Relaxed point defects in Cs2Ga2Te3S (C2/c)

Each is one defect in a periodic cell, named by the atoms that it adds and removes. Nearby atoms may have rearranged, and its site needn't be the most stable one. Unless it was free, the lattice is the bulk crystal's, which may come from another functional.

One S vacancy (Cs16Ga16S7Te24, charge +2), loosely relaxed in r2SCAN:
63
Lattice="11.687 0 0.0401 0 11.6918 0 -2.8842 0 17.4483" pbc="T T T"
Te 2.134 0.7 1.361
Te 8.054 6.467 1.373
S 5.067 9.44 1.511
Cs 5.165 3.583 1.613
Cs 2.282 6.828 1.632
Cs 11.005 9.413 1.618
Cs 8.002 0.845 1.669
S 10.887 3.559 1.681
Ga 6.455 8.108 2.837
Ga 0.59 2.241 2.917
Ga 3.756 10.821 2.853
Ga 9.59 4.958 2.964
Te 5.147 0.799 4.278
Te 5.128 6.457 4.347
Te 8.131 9.493 4.257
Te 2.343 3.479 4.434
Te 2.088 9.516 4.373
Te 10.855 6.703 4.472
Te -0.581 0.548 4.563
Te 7.891 3.805 4.623
Ga 1.194 5.52 5.334
Ga 9.066 1.742 5.452
Ga 6.417 10.756 5.737
Ga 3.827 8.187 5.769
Cs 7.774 6.998 7.122
Cs 2.668 0.435 7.165
Cs 5.013 3.579 7.219
Cs -0.786 9.398 7.198
S 5.137 9.473 7.159
Te 7.877 0.567 7.401
Te 2.293 6.658 7.363
Te 6.622 5.14 10.146
Te 0.711 11.057 10.122
S 3.607 2.265 10.296
S 9.453 8.111 10.317
Cs 9.522 2.205 10.542
Cs 3.752 8.106 10.494
Cs 0.836 5.049 10.632
Cs 6.633 10.844 10.668
Ga -0.846 9.421 11.633
Ga 2.317 0.895 11.677
Ga 4.999 3.564 11.655
Ga 8.171 6.731 11.695
Te 6.685 2.168 13.048
Te 0.861 8.042 13.018
Te -2.14 5.057 13.078
Te 3.682 5.252 13.123
Te 3.672 10.901 13.113
Te 0.667 2.205 13.192
Te 6.513 8.029 13.216
Te 9.514 11.087 13.153
Ga -0.784 6.721 14.532
Ga 5.037 0.862 14.568
Ga 2.36 3.574 14.591
Ga 8.198 9.407 14.616
Cs 6.597 5.027 15.64
Cs 0.747 10.885 15.645
Cs -2.228 2.283 15.767
Cs 3.632 8.119 15.805
S 3.737 2.24 15.927
S -2.099 8.079 15.901
Te 0.776 5.163 16.095
Te 6.612 11 16.119

One S vacancy (Cs16Ga16S7Te24, charge -2), relaxed in r2SCAN:
63
Lattice="11.687 0 0.0401 0 11.6918 0 -2.8842 0 17.4483" pbc="T T T"
Te 2.182 0.619 1.285
Te 8.004 6.493 1.315
S 5.046 9.402 1.499
S 10.873 3.542 1.636
Cs 5.374 3.531 1.659
Cs 2.328 6.811 1.75
Cs 11.024 9.625 1.767
Cs 8.455 1.053 2.311
Ga 6.473 8.109 2.833
Ga 3.772 10.818 2.854
Ga 0.702 2.306 2.96
Ga 9.646 5.031 3.032
Te 2.507 3.823 3.987
Te -0.569 6.83 4.102
Te 5.182 0.741 4.297
Te 8.088 9.512 4.287
Te 5.19 6.442 4.353
Te 2.116 9.543 4.402
Te -0.514 0.992 4.82
Te 8.347 3.775 4.874
Ga 0.53 4.824 5.556
Ga 3.686 8 5.811
Ga 6.392 10.724 5.906
Ga 10.491 3.109 6.601
Cs 5.19 3.549 6.922
Cs -0.831 9.572 6.907
Cs 2.55 0.658 6.998
Cs 7.998 6.899 6.979
S 5.014 9.322 7.174
Te 2.131 6.435 7.274
Te 7.765 0.456 7.496
Te 6.54 5.146 10.094
Te 0.682 10.967 10.065
Cs 9.428 2.148 10.226
Cs 3.632 8.053 10.245
S 3.526 2.226 10.278
S 9.394 8.034 10.335
Cs 0.676 4.935 10.399
Cs 6.527 10.667 10.55
Ga 2.239 0.841 11.636
Ga 4.944 3.529 11.598
Ga -0.905 9.377 11.606
Ga 8.092 6.671 11.7
Te 6.641 2.112 12.969
Te 3.587 5.224 13.035
Te 0.802 7.956 12.964
Te 0.575 2.169 13.139
Te 9.475 4.994 13.133
Te 3.612 10.852 13.081
Te 9.43 11.064 13.103
Te 6.445 7.964 13.266
Ga 4.985 0.837 14.519
Ga 2.278 3.549 14.531
Ga -0.846 6.681 14.526
Ga 8.125 9.406 14.626
Cs 0.679 10.823 15.631
Cs 6.47 4.894 15.702
S 3.684 2.237 15.851
Cs -2.28 2.286 15.885
S -2.119 8.095 15.881
Cs 3.569 8.13 15.86
Te 0.733 5.125 16.09
Te 6.529 11.029 16.15

One S vacancy (Cs16Ga16S7Te24, charge +1, atomic moments summing to 0.4 μB), relaxed in r2SCAN:
63
Lattice="11.687 0 0.0401 0 11.6918 0 -2.8842 0 17.4483" pbc="T T T"
Te 2.146 0.699 1.344
Te 8.048 6.492 1.361
S 5.043 9.417 1.523
Cs 5.199 3.557 1.586
Cs 11.031 9.405 1.613
S 10.901 3.578 1.661
Cs 8.144 0.885 1.813
Cs 2.222 6.674 1.755
Ga 0.597 2.24 2.923
Ga 6.447 8.109 2.856
Ga 3.743 10.811 2.866
Ga 9.568 4.96 2.964
Te 5.138 0.799 4.269
Te 8.127 9.502 4.26
Te 2.344 3.537 4.371
Te 5.126 6.447 4.359
Te 10.863 6.691 4.434
Te 2.078 9.493 4.371
Te -0.633 0.553 4.492
Te 7.885 3.738 4.545
Ga 0.93 5.274 5.573
Ga 9.389 2.059 5.774
Ga 3.792 8.149 5.793
Ga 6.442 10.797 5.759
Cs 2.563 0.487 7.044
Cs 7.818 6.905 7.019
Cs -0.805 9.418 7.146
S 5.138 9.465 7.146
Cs 5.022 3.577 7.162
Te 7.923 0.614 7.4
Te 2.239 6.614 7.38
Te 6.618 5.156 10.125
Te 0.731 11.047 10.105
S 3.612 2.263 10.295
S 9.453 8.113 10.318
Cs 3.756 8.119 10.432
Cs 9.531 2.214 10.488
Cs 0.835 5.044 10.613
Cs 6.637 10.846 10.621
Ga 5.006 3.571 11.641
Ga -0.842 9.425 11.621
Ga 2.319 0.892 11.671
Ga 8.167 6.734 11.691
Te 6.688 2.167 13.033
Te 0.862 8.038 13.007
Te -2.139 5.058 13.073
Te 3.678 5.253 13.111
Te 3.684 10.898 13.098
Te 9.51 11.087 13.146
Te 0.668 2.211 13.185
Te 6.511 8.044 13.209
Ga -0.788 6.727 14.528
Ga 5.038 0.867 14.557
Ga 2.356 3.582 14.592
Ga 8.19 9.418 14.623
Cs 6.596 5.028 15.654
Cs 0.751 10.881 15.659
Cs -2.228 2.289 15.793
Cs 3.62 8.128 15.826
S 3.738 2.243 15.917
S -2.102 8.083 15.898
Te 0.767 5.179 16.098
Te 6.596 11.015 16.128

One S vacancy (Cs16Ga16S7Te24, charge -1, atomic moments summing to 0.5 μB), relaxed in r2SCAN:
63
Lattice="11.687 0 0.0401 0 11.6918 0 -2.8842 0 17.4483" pbc="T T T"
Te 2.159 0.627 1.313
Te 8.018 6.481 1.338
S 5.04 9.39 1.513
Cs 5.317 3.529 1.641
S 10.904 3.561 1.666
Cs 11.022 9.503 1.699
Cs 2.289 6.738 1.779
Cs 8.424 1.01 2.195
Ga 6.47 8.11 2.853
Ga 3.773 10.811 2.866
Ga 0.701 2.274 2.954
Ga 9.623 5.026 3.014
Te 2.476 3.746 4.121
Te -0.629 6.792 4.211
Te 5.192 0.752 4.281
Te 5.173 6.423 4.347
Te 8.11 9.522 4.273
Te 2.096 9.527 4.388
Te -0.529 0.918 4.788
Te 8.275 3.755 4.822
Ga 0.635 4.937 5.597
Ga 3.699 8.021 5.787
Ga 6.435 10.763 5.888
Ga 10.528 3.157 6.209
Cs 2.591 0.565 7.012
Cs 5.156 3.52 6.999
Cs 7.918 6.914 6.987
Cs -0.856 9.538 6.984
S 5.042 9.339 7.142
Te 2.127 6.447 7.298
Te 7.811 0.508 7.485
Te 6.55 5.146 10.095
Te 0.68 10.984 10.071
S 3.53 2.235 10.276
Cs 9.448 2.174 10.27
S 9.402 8.043 10.329
Cs 3.661 8.071 10.293
Cs 0.706 4.979 10.48
Cs 6.542 10.703 10.549
Ga 2.249 0.847 11.641
Ga 4.947 3.534 11.602
Ga -0.903 9.385 11.61
Ga 8.095 6.685 11.698
Te 6.639 2.12 12.978
Te 3.593 5.229 13.043
Te 0.805 7.978 12.981
Te 0.585 2.173 13.145
Te 9.477 5.008 13.129
Te 3.62 10.859 13.082
Te 9.434 11.07 13.109
Te 6.442 7.987 13.245
Ga 4.986 0.84 14.527
Ga 2.28 3.557 14.538
Ga -0.847 6.689 14.529
Ga 8.122 9.412 14.622
Cs 0.682 10.836 15.639
Cs 6.47 4.913 15.676
S 3.681 2.239 15.859
Cs -2.28 2.281 15.857
S -2.131 8.094 15.884
Cs 3.572 8.125 15.858
Te 0.728 5.135 16.098
Te 6.531 11.029 16.153

One Te vacancy (Cs16Ga16S8Te23, charge +2), loosely relaxed in r2SCAN:
63
Lattice="11.687 0 0.0401 0 11.6918 0 -2.8842 0 17.4483" pbc="T T T"
Te 8.038 6.536 1.341
Cs 5.386 3.716 1.571
S 10.736 3.748 1.62
Cs 10.89 9.204 1.57
S 5.186 9.304 1.613
Cs 2.216 6.683 1.748
Cs 8.055 0.821 1.762
Ga 9.458 5.104 3.031
Ga 6.57 7.993 2.97
Ga 0.187 2.696 3.177
Ga 4.169 10.407 3.257
Te 2.304 3.648 4.156
Te 10.978 0.584 4.265
Te 5.121 0.814 4.273
Te 2.077 9.501 4.336
Te 8.183 9.456 4.373
Te 5.174 6.389 4.456
Te 10.921 6.679 4.481
Te 7.894 3.705 4.56
Ga 9.624 2.266 5.848
Ga 0.645 4.978 5.793
Ga 3.787 8.088 5.834
Ga 6.515 10.815 5.817
Cs 2.189 0.808 6.934
S -0.579 3.504 7.101
Cs 8.005 6.718 7.085
S 5.099 9.517 7.124
Cs 5.03 3.517 7.235
Cs -0.791 9.384 7.216
Te 2.208 6.516 7.349
Te 8.068 0.672 7.369
Te 0.773 11.019 10.115
Te 6.587 5.175 10.157
S 3.614 2.255 10.293
S 9.456 8.108 10.309
Cs 9.588 2.284 10.409
Cs 3.739 8.13 10.396
Cs 0.789 5.007 10.531
Cs 6.623 10.874 10.552
Ga 4.989 3.569 11.647
Ga -0.836 9.415 11.611
Ga 2.332 0.888 11.672
Ga 8.167 6.745 11.693
Te 6.698 2.17 13.012
Te 0.865 8.005 12.983
Te -2.139 5.068 13.075
Te 3.638 5.253 13.09
Te 3.714 10.903 13.104
Te 9.499 11.105 13.089
Te 0.667 2.218 13.165
Te 6.517 8.076 13.196
Ga -0.791 6.734 14.531
Ga 5.052 0.89 14.557
Ga 2.35 3.576 14.587
Ga 8.21 9.437 14.6
Cs 6.555 5.033 15.58
Cs 0.723 10.874 15.552
Cs -2.229 2.282 15.721
Cs 3.618 8.103 15.739
S 3.733 2.247 15.931
S -2.07 8.132 15.903
Te 0.74 5.145 16.111
Te 6.651 11.052 16.128

One Te vacancy (Cs16Ga16S8Te23, charge -2), relaxed in r2SCAN:
63
Lattice="11.687 0 0.0401 0 11.6918 0 -2.8842 0 17.4483" pbc="T T T"
Te 2.246 0.541 1.25
S 10.574 3.56 1.313
Te 7.97 6.58 1.38
S 5.119 9.407 1.595
Cs 4.959 3.487 1.777
Cs 2.386 6.89 1.758
Cs 10.977 9.446 1.904
Cs 8.231 0.912 1.965
Ga 9.598 4.934 2.839
Ga 3.747 10.836 2.839
Ga 0.909 2.985 2.861
Ga 6.44 8.073 2.955
Te -0.401 6.284 4.217
Te 5.099 0.808 4.331
Te -0.504 0.899 4.364
Te 7.897 3.695 4.44
Te 8.068 9.469 4.437
Te 2.127 9.569 4.448
Te 5.067 6.473 4.5
Ga 1.02 4.312 5.754
Ga 9.61 2.297 5.903
Ga 6.422 10.872 5.897
Ga 3.715 8.179 5.978
Cs -0.749 9.502 6.912
Cs 2.251 0.812 6.961
Cs 4.894 3.742 7.043
Cs 8.525 6.359 6.957
S 5.07 9.596 7.259
Te 7.937 0.739 7.413
S -0.928 3.568 7.364
Te 2.153 6.719 7.47
Te 6.598 5.155 10.088
Te 0.734 10.993 10.076
S 3.606 2.234 10.288
S 9.451 8.065 10.34
Cs 9.543 2.228 10.375
Cs 0.704 5.004 10.369
Cs 3.779 8.139 10.361
Cs 6.638 10.794 10.494
Ga 2.289 0.867 11.65
Ga 5.005 3.557 11.616
Ga -0.84 9.397 11.616
Ga 8.144 6.691 11.694
Te 6.688 2.145 13.019
Te 3.624 5.234 13.046
Te 0.85 7.969 12.982
Te 0.632 2.205 13.149
Te 3.697 10.886 13.072
Te 9.488 11.076 13.114
Te 9.514 5.024 13.153
Te 6.502 8.031 13.215
Ga -0.805 6.699 14.543
Ga 5.038 0.85 14.559
Ga 2.332 3.563 14.557
Ga 8.186 9.411 14.626
Cs 0.754 10.847 15.606
Cs 6.463 4.979 15.717
S 3.708 2.23 15.89
S -2.081 8.101 15.899
Cs 3.599 8.144 15.851
Cs -2.271 2.268 15.952
Te 0.774 5.152 16.105
Te 6.587 10.987 16.149

One Te vacancy (Cs16Ga16S8Te23, charge +1, atomic moments summing to 0.5 μB), loosely relaxed in r2SCAN:
63
Lattice="11.687 0 0.0401 0 11.6918 0 -2.8842 0 17.4483" pbc="T T T"
Te 8.039 6.537 1.341
S 5.183 9.301 1.547
Cs 5.368 3.733 1.635
S 10.731 3.753 1.553
Cs 10.879 9.222 1.629
Cs 8.061 0.832 1.781
Cs 2.217 6.674 1.775
Ga 6.544 8.013 2.945
Ga 9.477 5.072 3.013
Ga 0.101 2.771 3.239
Ga 4.239 10.332 3.302
Te 2.31 3.625 4.136
Te 10.98 0.573 4.247
Te 5.112 0.817 4.251
Te 2.073 9.504 4.32
Te 8.139 9.477 4.36
Te 5.151 6.432 4.453
Te 10.937 6.633 4.481
Te 7.931 3.678 4.567
Ga 0.686 4.936 5.814
Ga 6.484 10.849 5.839
Ga 9.658 2.221 5.883
Ga 3.749 8.116 5.872
Cs 2.182 0.784 6.858
Cs 7.976 6.73 7.029
S -0.541 3.464 7.108
S 5.079 9.538 7.129
Cs 5.03 3.519 7.19
Cs -0.777 9.396 7.162
Te 8.063 0.658 7.384
Te 2.209 6.51 7.363
Te 6.59 5.176 10.139
Te 0.778 11.022 10.094
S 3.623 2.251 10.304
S 9.459 8.109 10.313
Cs 9.598 2.294 10.375
Cs 3.745 8.145 10.366
Cs 0.795 4.991 10.512
Cs 6.609 10.879 10.54
Ga -0.829 9.425 11.605
Ga 2.329 0.883 11.672
Ga 4.996 3.574 11.65
Ga 8.164 6.744 11.69
Te 6.709 2.174 13.017
Te 0.872 8.005 12.98
Te -2.139 5.068 13.078
Te 3.641 5.265 13.09
Te 3.714 10.906 13.116
Te 9.503 11.118 13.087
Te 0.663 2.206 13.18
Te 6.512 8.074 13.201
Ga -0.784 6.733 14.533
Ga 5.062 0.892 14.567
Ga 2.349 3.583 14.585
Ga 8.209 9.445 14.596
Cs 6.546 5.036 15.602
Cs 0.715 10.861 15.58
Cs -2.232 2.298 15.772
Cs 3.62 8.101 15.756
S 3.734 2.255 15.927
S -2.068 8.138 15.895
Te 0.751 5.151 16.127
Te 6.659 11.049 16.148

One Te vacancy (Cs16Ga16S8Te23, charge -1, atomic moments summing to 0.6 μB), loosely relaxed in r2SCAN:
63
Lattice="11.687 0 0.0401 0 11.6918 0 -2.8842 0 17.4483" pbc="T T T"
Te 8.002 6.588 1.374
Te 2.254 0.89 1.495
S 10.802 3.589 1.556
S 5.058 9.5 1.582
Cs 5.212 3.577 1.671
Cs 2.304 6.787 1.774
Cs 10.981 9.42 1.792
Cs 8.13 0.839 1.914
Ga 9.6 5.007 2.912
Ga 6.396 8.112 2.911
Ga 3.723 10.904 2.923
Ga 0.641 2.671 3.229
Te -0.517 6.47 4.299
Te -0.722 0.583 4.359
Te 5.099 0.843 4.398
Te 7.907 3.671 4.421
Te 5.065 6.426 4.39
Te 8.055 9.46 4.391
Te 2.1 9.561 4.448
Ga 0.837 4.38 5.458
Ga 9.545 2.184 5.861
Ga 3.741 8.122 5.897
Ga 6.408 10.832 5.886
Cs 2.087 0.942 6.885
Cs 8.323 6.421 6.933
Cs -0.733 9.356 7.027
S -0.763 3.475 7.111
Cs 5.013 3.649 7.072
S 5.098 9.488 7.224
Te 2.244 6.494 7.304
Te 7.94 0.687 7.431
Te 6.624 5.164 10.095
Te 0.759 11.01 10.069
S 3.617 2.251 10.287
Cs 9.606 2.267 10.34
Cs 3.735 8.105 10.276
S 9.479 8.08 10.34
Cs 0.757 5.039 10.42
Cs 6.623 10.79 10.533
Ga 5.021 3.564 11.62
Ga -0.824 9.424 11.621
Ga 2.316 0.881 11.655
Ga 8.168 6.705 11.696
Te 6.716 2.165 13.016
Te 0.871 8.035 13.019
Te -2.142 5.041 13.109
Te 3.662 5.252 13.061
Te 3.676 10.892 13.104
Te 9.513 11.1 13.128
Te 0.661 2.208 13.167
Te 6.511 8.023 13.218
Ga 5.063 0.859 14.541
Ga -0.778 6.726 14.542
Ga 2.353 3.588 14.564
Ga 8.194 9.425 14.611
Cs 6.539 4.986 15.708
Cs 3.591 8.17 15.826
Cs 0.724 10.949 15.757
Cs -2.255 2.297 15.919
S 3.751 2.254 15.885
S -2.084 8.112 15.899
Te 0.783 5.171 16.12
Te 6.607 11.006 16.144

One Cs vacancy (Cs15Ga16S8Te24, charge -1), relaxed in r2SCAN:
63
Lattice="11.687 0 0.0401 0 11.6918 0 -2.8842 0 17.4483" pbc="T T T"
Te 2.121 0.592 1.36
Te 8.109 6.578 1.389
S 10.911 3.611 1.607
S 5.054 9.43 1.585
Cs 7.775 1.118 1.729
Cs 11.029 9.4 1.708
Cs 2.353 6.531 1.871
Ga 0.605 2.249 2.887
Ga 6.472 8.114 2.911
Ga 3.74 10.811 2.944
Ga 9.602 4.987 2.976
Te 2.322 3.593 4.298
Te 8.125 9.543 4.308
Te 10.928 0.61 4.408
Te 5.082 0.814 4.382
Te 5.192 6.428 4.421
Te -0.693 6.627 4.399
Te 7.933 3.708 4.509
Te 2.116 9.483 4.487
Ga 0.675 4.918 5.808
Ga 6.454 10.84 5.824
Ga 9.633 2.311 5.884
Ga 3.841 8.108 5.864
Cs 2.161 0.816 6.921
Cs 8.035 6.725 6.956
Cs 5.06 3.557 7.078
Cs -0.785 9.423 7.057
S -0.632 3.579 7.209
S 5.195 9.452 7.224
Te 8.037 0.7 7.403
Te 2.235 6.501 7.382
Te 6.6 5.182 10.111
Te 0.742 11.008 10.092
S 3.614 2.249 10.272
S 9.445 8.106 10.309
Cs 9.598 2.29 10.371
Cs 3.752 8.13 10.35
Cs 0.78 5 10.495
Cs 6.642 10.824 10.521
Ga 2.325 0.876 11.649
Ga 5.011 3.563 11.613
Ga -0.845 9.412 11.617
Ga 8.161 6.732 11.693
Te 6.729 2.155 12.967
Te 3.654 5.254 13.046
Te 0.869 8.01 12.978
Te -2.152 5.052 13.084
Te 3.705 10.876 13.064
Te 9.5 11.101 13.11
Te 0.668 2.205 13.153
Te 6.507 8.043 13.223
Ga 5.072 0.86 14.505
Ga -0.744 6.686 14.547
Ga 2.352 3.588 14.566
Ga 8.204 9.427 14.623
Cs 6.513 4.952 15.681
Cs 0.748 10.881 15.658
S 3.771 2.24 15.83
Cs -2.186 2.322 15.856
S -2.062 8.099 15.875
Cs 3.593 8.104 15.865
Te 0.804 5.147 16.137
Te 6.614 11.038 16.141

One Ga vacancy (Cs16Ga15S8Te24, charge -3), relaxed in r2SCAN:
63
Lattice="11.687 0 0.0401 0 11.6918 0 -2.8842 0 17.4483" pbc="T T T"
Te 2.362 0.541 1.238
S 10.653 3.907 1.255
Te 7.929 6.602 1.372
S 5.062 9.308 1.544
Cs 5.083 3.453 1.804
Cs 11.186 9.567 1.838
Cs 8.519 1.082 1.998
Cs 2.062 6.344 1.99
Ga 9.575 5.021 2.823
Ga 3.781 10.781 2.785
Ga 6.44 8.112 2.928
Te 5.151 0.703 4.338
Te 8.154 9.508 4.295
Te 2.303 3.491 4.405
Te 5.15 6.429 4.44
Te 10.921 6.615 4.432
Te 8.006 3.719 4.518
Te 2.19 9.512 4.466
Te -0.584 0.512 4.584
Ga 0.702 4.869 5.749
Ga 9.738 2.222 5.849
Ga 3.803 8.1 5.902
Ga 6.527 10.82 5.856
Cs 2.255 0.79 6.894
Cs 8.074 6.644 6.908
Cs 5.008 3.612 6.994
Cs -0.82 9.43 7.022
S -0.72 3.678 7.231
S 5.251 9.403 7.231
Te 2.143 6.643 7.448
Te 7.899 0.78 7.469
Te 6.588 5.163 10.106
Te 0.742 11.014 10.087
S 3.599 2.248 10.31
Cs 9.583 2.297 10.283
Cs 3.769 8.144 10.301
S 9.425 8.092 10.328
Cs 0.772 4.959 10.397
Cs 6.627 10.826 10.476
Ga 5 3.567 11.634
Ga -0.854 9.418 11.605
Ga 2.288 0.884 11.671
Ga 8.139 6.709 11.695
Te 0.85 7.969 12.929
Te 6.714 2.174 13.012
Te 3.615 5.258 13.045
Te 9.516 5.03 13.133
Te 3.704 10.9 13.075
Te 9.481 11.114 13.086
Te 0.622 2.207 13.178
Te 6.488 8.06 13.194
Ga 5.06 0.876 14.546
Ga -0.793 6.707 14.518
Ga 2.324 3.587 14.571
Ga 8.187 9.439 14.597
Cs 0.713 10.803 15.615
Cs 6.465 5.06 15.701
S -2.08 8.118 15.847
S 3.737 2.262 15.867
Cs 3.583 8.168 15.905
Te 0.791 5.205 16.114
Te 6.595 11.004 16.138
Cs -2.258 2.38 16.157

One Ga vacancy (Cs16Ga15S8Te24, charge -2, atomic moments summing to 0.6 μB), loosely relaxed in r2SCAN:
63
Lattice="11.687 0 0.0401 0 11.6918 0 -2.8842 0 17.4483" pbc="T T T"
Te 2.324 0.613 1.26
S 10.713 3.938 1.28
Te 7.981 6.634 1.343
S 5.139 9.386 1.496
Cs 5.15 3.409 1.689
Cs 11.236 9.467 1.708
Cs 8.73 1.095 2.003
Cs 1.897 5.976 1.965
Ga 3.798 10.811 2.722
Ga 9.58 5.054 2.814
Ga 6.456 8.126 2.865
Te 5.191 0.737 4.261
Te 2.184 9.495 4.336
Te 8.176 9.488 4.321
Te 5.125 6.429 4.371
Te 10.925 6.649 4.439
Te 7.987 3.733 4.461
Te -0.321 0.869 4.72
Te 2.045 3.28 4.667
Ga 3.774 8.107 5.817
Ga 6.524 10.84 5.8
Ga 0.553 4.949 5.912
Ga 9.678 2.382 5.955
Cs 8.092 6.63 6.943
Cs 5.012 3.63 7.011
Cs -0.806 9.533 6.984
Cs 2.681 0.408 7.084
S 5.205 9.431 7.154
Te 7.942 0.767 7.431
S -0.973 3.914 7.365
Te 2.138 6.653 7.412
Te 6.572 5.153 10.107
Te 0.713 11.019 10.099
S 3.602 2.233 10.298
Cs 9.556 2.282 10.349
S 9.414 8.099 10.317
Cs 0.748 4.984 10.428
Cs 3.763 8.114 10.35
Cs 6.647 10.828 10.499
Ga 4.991 3.557 11.633
Ga -0.872 9.412 11.61
Ga 2.283 0.882 11.669
Ga 8.13 6.713 11.686
Te 0.835 7.984 12.948
Te 6.695 2.163 13.019
Te 3.612 5.247 13.047
Te 9.513 5.034 13.118
Te 3.691 10.891 13.068
Te 9.485 11.1 13.117
Te 0.616 2.2 13.172
Te 6.474 8.059 13.181
Ga 5.036 0.866 14.546
Ga -0.808 6.708 14.519
Ga 2.319 3.575 14.565
Ga 8.165 9.425 14.602
Cs 6.486 5.055 15.679
Cs 0.73 10.816 15.651
S 3.723 2.253 15.877
S -2.113 8.095 15.859
Cs 3.575 8.144 15.854
Cs -2.27 2.335 16.042
Te 0.781 5.194 16.092
Te 6.564 10.987 16.132

One interstitial S atom (Cs16Ga16S9Te24, charge -2), relaxed in r2SCAN:
65
Lattice="11.687 0 0.0401 0 11.6918 0 -2.8842 0 17.4483" pbc="T T T"
S 5.745 0.103 0.274
Te 2.107 0.589 1.398
Cs 5.193 3.264 1.521
Te 8.075 6.321 1.487
S 10.989 3.46 1.764
Cs 11.178 9.371 1.799
S 4.816 8.726 1.851
Cs 8.427 0.861 2.046
Ga 4.678 11.02 2.017
Cs 2.31 6.427 2.135
Ga 0.687 2.08 3.033
Ga 9.661 4.847 3.074
Ga 6.478 7.791 3.108
Te 5.138 0.593 4.275
Te 8.158 9.348 4.341
Te -0.663 6.553 4.417
Te 2.335 3.464 4.501
Te 7.935 3.591 4.566
Te 2.013 9.458 4.621
Te -0.598 0.49 4.684
Te 5.192 6.238 4.741
Ga 6.47 10.692 5.814
Ga 0.664 4.877 5.928
Ga 3.705 8.095 5.88
Ga 9.628 2.223 5.981
Cs 2.512 0.495 6.977
Cs 8.206 6.551 7.022
Cs -0.746 9.28 7.145
Cs 5.079 3.4 7.186
S -0.796 3.661 7.295
S 5.168 9.412 7.25
Te 7.999 0.59 7.431
Te 2.26 6.324 7.514
Te 6.632 5.209 10.096
Te 0.762 11.053 10.096
S 3.696 2.166 10.291
Cs 9.584 2.304 10.342
S 9.502 8.036 10.322
Cs 3.727 8.224 10.292
Cs 0.452 5.218 10.5
Cs 6.354 11.042 10.519
Ga 4.994 3.625 11.591
Ga -0.854 9.453 11.588
Ga 2.299 0.934 11.688
Ga 8.111 6.787 11.716
Te 3.571 5.41 12.818
Te 9.405 11.183 12.932
Te 6.718 2.265 12.983
Te 0.843 8.117 13.027
Te 0.633 2.341 13.122
Te 6.426 8.185 13.145
Te 9.456 5.138 13.229
Te 3.617 11.008 13.241
Ga 2.331 3.807 14.45
Ga 8.137 9.57 14.544
Ga 5.029 1.047 14.566
Ga -0.823 6.837 14.561
Cs 6.361 5.212 15.527
Cs 0.444 10.955 15.561
S 3.889 2.695 15.726
S -2.159 8.257 15.844
Cs -2.252 2.454 15.932
Te 0.816 5.347 16.091
Te 6.687 11.196 16.114
Cs 3.637 8.663 16.295

One interstitial S atom (Cs16Ga16S9Te24, charge -1, atomic moments summing to 0.6 μB), loosely relaxed in r2SCAN:
65
Lattice="11.687 0 0.0401 0 11.6918 0 -2.8842 0 17.4483" pbc="T T T"
S 5.798 0.102 0.355
Te 2.081 0.569 1.36
Te 8.075 6.335 1.444
Cs 5.146 3.227 1.538
S 11.039 3.577 1.748
Cs 11.167 9.378 1.73
S 4.718 8.673 1.776
Cs 8.504 1.009 1.89
Cs 2.182 6.424 2
Ga 4.642 10.948 1.97
Ga 0.704 2.129 2.982
Ga 6.439 7.804 3.02
Ga 9.665 4.923 3.051
Te 8.088 9.439 4.193
Te 4.701 0.257 4.444
Te 2.355 3.514 4.432
Te -0.681 6.615 4.496
Te -0.618 0.495 4.556
Te 7.977 3.598 4.563
Te 5.182 6.209 4.637
Te 2.221 9.592 4.819
Ga 0.687 4.884 5.901
Ga 6.463 10.611 5.854
Ga 9.653 2.19 5.955
Ga 3.853 7.999 5.997
Cs 8.075 6.699 7.03
Cs 2.072 1.008 7.216
Cs 5.144 3.369 7.182
Cs -0.793 9.349 7.194
S -0.686 3.561 7.261
S 5.38 9.203 7.335
Te 8.003 0.563 7.396
Te 2.278 6.332 7.511
Te 6.644 5.203 10.093
Te 0.778 11.005 10.137
S 3.706 2.172 10.283
S 9.521 8.037 10.345
Cs 9.571 2.302 10.361
Cs 3.725 8.222 10.351
Cs 0.471 5.258 10.525
Cs 6.407 11.013 10.535
Ga 5.003 3.629 11.59
Ga -0.844 9.436 11.635
Ga 2.319 0.932 11.688
Ga 8.123 6.775 11.724
Te 3.585 5.398 12.842
Te 6.724 2.262 12.978
Te 9.423 11.176 12.967
Te 0.647 2.349 13.092
Te 0.858 8.101 13.068
Te 9.473 5.131 13.234
Te 6.445 8.164 13.165
Te 3.649 11.001 13.217
Ga 2.343 3.784 14.456
Ga 5.047 1.038 14.556
Ga -0.814 6.819 14.589
Ga 8.158 9.546 14.559
Cs 6.368 5.173 15.52
Cs 0.529 10.993 15.554
S 3.881 2.648 15.742
Cs -2.236 2.424 15.863
S -2.139 8.245 15.874
Te 0.827 5.306 16.101
Te 6.682 11.169 16.102
Cs 3.642 8.633 16.246
